Relaxed surfaces of AsS (P21/c)

Miller indices refer to the conventional cell with roughly a = 7.2 Å, b = 10.0 Å, c = 13.0 Å, beta = 120.6°. A slab's termination, or an adsorbate's site, needn't be the most stable one. Unless it was free, the lattice is the bulk crystal's, which may come from another functional.

A (021) slab (48 As and 48 S atoms), relaxed in r2SCAN+rVV10 with the first 58 atoms held:
96
Lattice="7.1427 0 0 -1.085 24.3335 0 0 0 30.1024" pbc="T T F"
S 0.575 23.527 11.208
As 5.49 10.576 11.422
S 4.417 17.538 11.418
S 3.618 6.391 11.485
S 0.129 5.557 11.566
As 2.19 4.69 11.861
S 1.202 8.946 12.038
As 2.902 20.941 12.276
As 4.463 24.241 12.487
As -0.398 15.021 12.64
As 6.996 1.973 12.75
S 5.045 3.146 12.67
As 3.447 14.258 12.697
As -0.396 20.391 12.808
As -0.144 7.343 12.918
As 3.153 8.106 12.861
S 1.556 19.218 12.888
As 1.052 22.457 13.071
As 3.698 1.423 13.282
S 5.398 13.418 13.52
As 4.41 17.674 13.696
S -0.671 16.807 13.992
S 2.183 4.826 14.14
As 1.11 11.788 14.136
S 2.983 15.973 14.073
S 4.941 23.171 14.35
As 1.706 6.929 14.579
S 3.171 10.99 14.587
S 0.317 1.861 14.946
S -0.317 10.376 15.156
S 3.972 1.246 15.515
As 5.437 5.307 15.524
S 1.117 13.399 15.752
As 6.033 0.449 15.967
S 4.96 7.41 15.963
S 3.075 20.597 16.029
S -0.414 19.763 16.11
As 1.648 18.896 16.406
S 0.659 23.152 16.582
As 3.444 10.813 16.82
As 5.006 14.113 17.032
As 3.989 4.13 17.241
As 0.144 4.893 17.185
S 4.502 17.352 17.215
As -0.689 16.179 17.294
S 2.098 9.09 17.432
As 0.147 10.264 17.353
As 2.611 22.312 17.406
As -0.687 21.549 17.462
As 1.594 12.329 17.615
As 3.156 15.629 17.827
S 5.941 3.291 18.065
As 4.952 7.547 18.241
S -0.129 6.68 18.537
S 3.525 5.846 18.618
As 1.652 1.661 18.68
S 1.641 19.032 18.684
S 5.483 13.043 18.895
S -0.379 15.656 7.009
S 3.127 16.454 7.054
As 1.655 14.806 7.435
S 0.709 19.064 7.384
As 5.109 9.964 7.993
S 4.39 13.122 7.961
As 6.412 12.113 8.222
As -0.685 17.501 8.26
As 2.615 18.235 8.317
As 3.152 11.37 8.698
As 0.588 21.916 9.599
S 1.58 15.024 9.699
S 5.611 8.944 9.855
As 1.089 17.145 10.017
S 2.643 21.13 10.05
S -0.298 12.083 10.411
S -0.844 20.507 10.601
S 3.414 11.317 10.929
As 4.89 15.432 10.978
As 1.168 21.138 19.124
S 3.729 0.919 19.173
S -0.241 16.063 19.502
S 0.298 0.153 19.692
S 3.415 15.44 20.053
As 4.969 19.425 20.086
S 1.532 3.293 20.248
S 4.478 21.546 20.403
As 5.47 14.654 20.503
As 3.99 0.866 21.404
As 3.442 18.335 21.786
As -0.4 19.069 21.842
As 0.73 0.123 21.881
As 2.034 2.272 22.109
S 1.668 23.448 22.141
S 5.349 17.506 22.718
As 4.402 21.764 22.668
S 2.931 20.115 23.048
S -0.706 20.914 23.093
